Relaxed crystal structures

Nb3InH (Ama2), relaxed in r2SCAN:
{"group": "Ama2", "cell": {"a": 5.351, "b": 7.644, "c": 7.596}, "sites": [["Nb", "4a", 0, 0, 0], ["Nb", "4b", 0.25, 0.1154, 0.3599], ["Nb", "4b", 0.25, 0.3753, 0.11], ["In", "4b", 0.25, 0.2465, 0.7406], ["H", "4b", 0.25, 0.3717, 0.3663]]}

LiInH4 (I41/a), relaxed in r2SCAN:
{"group": "I4_1/a", "origin": 2, "cell": {"a": 4.749, "c": 12.041}, "sites": [["Li", "4a", 0, 0.25, 0.125], ["In", "4b", 0, 0.25, 0.625], ["H", "16f", 0.2679, 0.4382, 0.5509]]}

Li2NbH7 (I4/mmm), relaxed in r2SCAN:
{"group": "I4/mmm", "cell": {"a": 5.007, "c": 13.722}, "sites": [["Nb", "4e", 0, 0, 0.0984], ["Li", "4d", 0, 0.5, 0.25], ["Li", "4e", 0, 0, 0.3748], ["H", "8i", 0.2769, 0, 0], ["H", "16m", 0.239, 0.239, 0.1495], ["H", "4e", 0, 0, 0.2291]]}

Li2NbH7 (P1), relaxed in r2SCAN:
{"group": "P1", "cell": {"a": 5.505, "b": 5.544, "c": 6.735, "alpha": 102.26, "beta": 100.28, "gamma": 118.32}, "sites": [["Li", "1a", 0, 0, 0], ["Li", "1a", 0.1327, 0.5536, 0.363], ["Li", "1a", 0.3487, 0.7266, 0.0103], ["Li", "1a", 0.8124, 0.8874, 0.404], ["Nb", "1a", 0.5656, 0.2964, 0.4761], ["Nb", "1a", 0.5815, 0.3089, 0.9184], ["H", "1a", 0.1877, 0.1269, 0.3123], ["H", "1a", 0.2697, 0.9558, 0.8759], ["H", "1a", 0.2735, 0.3356, 0.9399], ["H", "1a", 0.3115, 0.1803, 0.6428], ["H", "1a", 0.4251, 0.9109, 0.3248], ["H", "1a", 0.4872, 0.5756, 0.4617], ["H", "1a", 0.5697, 0.308, 0.1974], ["H", "1a", 0.6875, 0.0662, 0.9794], ["H", "1a", 0.6863, 0.1594, 0.6871], ["H", "1a", 0.6974, 0.6789, 0.0778], ["H", "1a", 0.7252, 0.5648, 0.7616], ["H", "1a", 0.8583, 0.2529, 0.4395], ["H", "1a", 0.8872, 0.6302, 0.506], ["H", "1a", 0.9748, 0.5152, 0.0648]]}

NbBeH7 (I4/mmm), relaxed in r2SCAN:
{"group": "I4/mmm", "cell": {"a": 5.566, "c": 11.386}, "sites": [["Nb", "4e", 0, 0, 0.1165], ["Be", "4d", 0, 0.5, 0.25], ["H", "8h", 0.1771, 0.1771, 0], ["H", "16n", 0, 0.3136, 0.1637], ["H", "4e", 0, 0, 0.2725]]}

Li2NbH7 (P21/m), relaxed in r2SCAN:
{"group": "P2_1/m", "cell": {"a": 5.42, "b": 5.821, "c": 5.789, "beta": 116.37}, "sites": [["Li", "2a", 0, 0, 0], ["Li", "2e", 0.154, 0.25, 0.5406], ["Nb", "2e", 0.5581, 0.25, 0.1312], ["H", "2e", 0.1821, 0.25, 0.8957], ["H", "2e", 0.405, 0.25, 0.35], ["H", "2e", 0.9116, 0.25, 0.1694], ["H", "4f", 0.2227, 0.587, 0.5906], ["H", "4f", 0.4171, 0.548, 0.129]]}

Li2NbH7 (Amm2), relaxed in r2SCAN:
{"group": "Amm2", "cell": {"a": 6.813, "b": 9.66, "c": 5.621}, "sites": [["Nb", "4c", 0.2833, 0, 0], ["Li", "8f", 0.2421, 0.1795, 0.4392], ["H", "2a", 0, 0, -0.0179], ["H", "2b", 0.5, 0, 0.7866], ["H", "4e", 0.5, 0.1137, 0.1065], ["H", "4c", 0.2428, 0, 0.3186], ["H", "8f", 0.1945, 0.1626, 0.107], ["H", "8f", 0.222, 0.1162, 0.7562]]}
